Relaxed structures from a DFT study of one Al atom on free-standing monolayer h-BN with a six-atom hole (one ring)

They can include metastable forms and reference structures, such as a clean host or a free molecule. Learned potentials proposed many of the starting structures, and made any amorphous part.

A slab (1 Al, 33 B and 33 N atoms, net moment 1 μB), relaxed in r2SCAN+rVV10:
67
Lattice="14.9964 0 0 -7.4982 12.9873 0 0 0 14" pbc="T T F"
N 3.732 0.716 6.992
N 6.228 0.729 7.004
N 8.713 0.73 7.015
N 11.193 0.712 7.016
B 2.563 1.491 6.999
B 4.99 1.456 7.003
B 7.469 1.456 7.014
B 9.93 1.461 7.02
B 12.172 1.618 7.017
N -0.012 2.848 7.007
N 2.477 2.879 7.007
N 4.98 2.894 7.013
N 7.475 2.9 7.022
N 9.97 2.903 7.025
N 12.491 2.917 7.019
B -1.177 3.592 7.013
B 1.177 3.578 7.01
B 3.733 3.623 7.013
B 6.228 3.627 7.02
B 8.716 3.63 7.025
B 11.207 3.647 7.022
N 1.239 5.048 7.014
N -1.253 5.051 7.014
N 3.738 5.061 7.018
N 6.233 5.067 7.022
N 8.73 5.067 7.022
N 11.234 5.066 7.018
B -2.491 5.773 7.012
B -0.003 5.773 7.013
B 2.479 5.78 7.016
B 4.984 5.798 7.018
B 7.479 5.793 7.019
B 9.982 5.786 7.015
N -2.502 7.215 7.004
N -0.005 7.22 7.01
N 2.495 7.227 7.015
N 4.996 7.242 7.015
N 7.488 7.235 7.01
N 9.991 7.221 7.003
B -3.748 7.935 6.996
B -1.249 7.937 7.003
B 1.245 7.944 7.011
B 8.741 7.939 6.999
B 3.744 7.971 7.013
B 6.242 7.977 7.009
N -3.745 9.376 6.984
N -1.253 9.381 6.996
N 1.241 9.385 7.007
N 3.753 9.407 7.008
N 6.265 9.431 7.002
N 8.752 9.384 6.987
B -4.983 10.109 6.98
B -2.497 10.099 6.987
B -0.003 10.102 7.001
B 2.497 10.109 7.007
B 7.508 10.1 6.995
B 4.999 10.213 7.002
N -4.995 11.544 6.975
N -2.504 11.546 6.985
N -0.014 11.549 7.001
N 2.478 11.55 7.007
N 5.017 11.609 6.998
Al -6.705 12.176 6.991
B -3.762 12.245 6.982
B 3.782 12.207 7.006
B -1.258 12.267 6.996
B 1.24 12.261 7.008

A slab (1 Al, 33 B and 33 N atoms, net moment 1 μB), relaxed in r2SCAN+rVV10:
67
Lattice="14.9964 0 0 -7.4982 12.9873 0 0 0 14" pbc="T T F"
N 3.695 0.729 7.002
N 6.225 0.725 6.999
N 8.743 0.725 6.999
N 11.263 0.724 7.002
Al 0.305 1.111 7.008
B 4.965 1.436 7.002
B 7.481 1.435 6.999
B 9.99 1.44 7.002
B 2.495 1.472 7.007
B 12.422 1.493 7.007
N -0.003 2.908 7.019
N 2.492 2.906 7.012
N 4.985 2.886 7.003
N 7.49 2.882 6.999
N 9.998 2.884 7.004
N 12.509 2.893 7.013
B -1.226 3.626 7.016
B 1.233 3.636 7.016
B 3.749 3.62 7.007
B 6.238 3.599 7
B 8.74 3.599 7
B 11.239 3.612 7.008
N 6.242 5.045 6.996
N 8.746 5.042 6.997
N 11.249 5.048 7.006
N -1.251 5.064 7.015
N 1.249 5.074 7.014
N 3.745 5.061 7.005
B -2.498 5.783 7.009
B -0.001 5.794 7.013
B 2.499 5.792 7.007
B 4.993 5.77 6.997
B 7.493 5.752 6.993
B 9.999 5.76 6.999
N -2.499 7.22 7.003
N -0.001 7.23 7.007
N 2.499 7.232 7.002
N 4.991 7.214 6.992
N 7.495 7.201 6.987
N 10.006 7.199 6.994
B -3.742 7.949 6.997
B 6.233 7.9 6.986
B 8.765 7.888 6.988
B -1.251 7.953 7.003
B 1.247 7.956 7.002
B 3.742 7.962 6.994
N -3.746 9.377 6.993
N -1.252 9.389 6.999
N 1.246 9.392 6.998
N 3.749 9.395 6.991
N 6.223 9.378 6.981
N 8.781 9.355 6.984
B 7.508 9.751 6.982
B -2.506 10.114 6.996
B -0.005 10.112 6.998
B 2.498 10.117 6.994
B -4.967 10.177 6.99
B 4.975 10.191 6.987
N -5.066 11.546 6.991
N -2.527 11.552 6.996
N -0.01 11.553 6.996
N 2.505 11.555 6.994
N 5.037 11.571 6.99
B -3.849 12.228 6.996
B 3.809 12.236 6.995
B -1.279 12.263 6.997
B 1.251 12.263 6.996

A slab (33 B and 33 N atoms), relaxed in r2SCAN+rVV10:
66
Lattice="14.9964 0 0 -7.4982 12.9873 0 0 0 14" pbc="T T F"
N 3.757 0.7 0.023
N 6.247 0.72 0.028
N 8.732 0.72 0.031
N 11.222 0.7 0.032
B 5.024 1.447 0.024
B 7.49 1.443 0.028
B 9.954 1.447 0.029
B 2.778 1.612 0.017
B 12.201 1.613 0.025
N -0.009 2.842 0.011
N 2.478 2.916 0.012
N 4.993 2.891 0.02
N 7.49 2.889 0.023
N 9.986 2.891 0.022
N 12.502 2.916 0.016
B -1.162 3.597 0.012
B 1.144 3.597 0.011
B 3.758 3.641 0.016
B 6.246 3.614 0.021
B 8.734 3.614 0.021
B 11.221 3.641 0.017
N -1.254 5.059 0.01
N 1.237 5.059 0.011
N 3.74 5.062 0.016
N 6.24 5.054 0.02
N 8.739 5.054 0.017
N 11.239 5.062 0.012
B -2.49 5.78 0.011
B -0.009 5.782 0.011
B 2.472 5.78 0.015
B 4.987 5.777 0.02
B 7.49 5.769 0.02
B 9.992 5.777 0.015
N -2.505 7.22 0.012
N -0.009 7.224 0.013
N 2.488 7.22 0.019
N 4.983 7.215 0.025
N 7.49 7.215 0.024
N 9.996 7.215 0.016
B -1.253 7.943 0.014
B 1.236 7.943 0.018
B 6.223 7.91 0.029
B 8.756 7.91 0.023
B -3.745 7.954 0.016
B 3.728 7.954 0.025
N -3.752 9.385 0.021
N -1.254 9.381 0.019
N 1.237 9.381 0.023
N 3.734 9.385 0.031
N 6.21 9.381 0.038
N 8.769 9.381 0.03
B 7.49 9.773 0.036
B -2.503 10.102 0.022
B -0.009 10.099 0.023
B 2.485 10.102 0.03
B -4.971 10.195 0.027
B 4.954 10.195 0.038
N -2.507 11.542 0.026
N -0.009 11.544 0.028
N 2.489 11.542 0.034
N -5.049 11.572 0.03
N 5.031 11.571 0.042
B -3.818 12.193 0.027
B 3.801 12.193 0.037
B -1.264 12.251 0.027
B 1.247 12.251 0.031
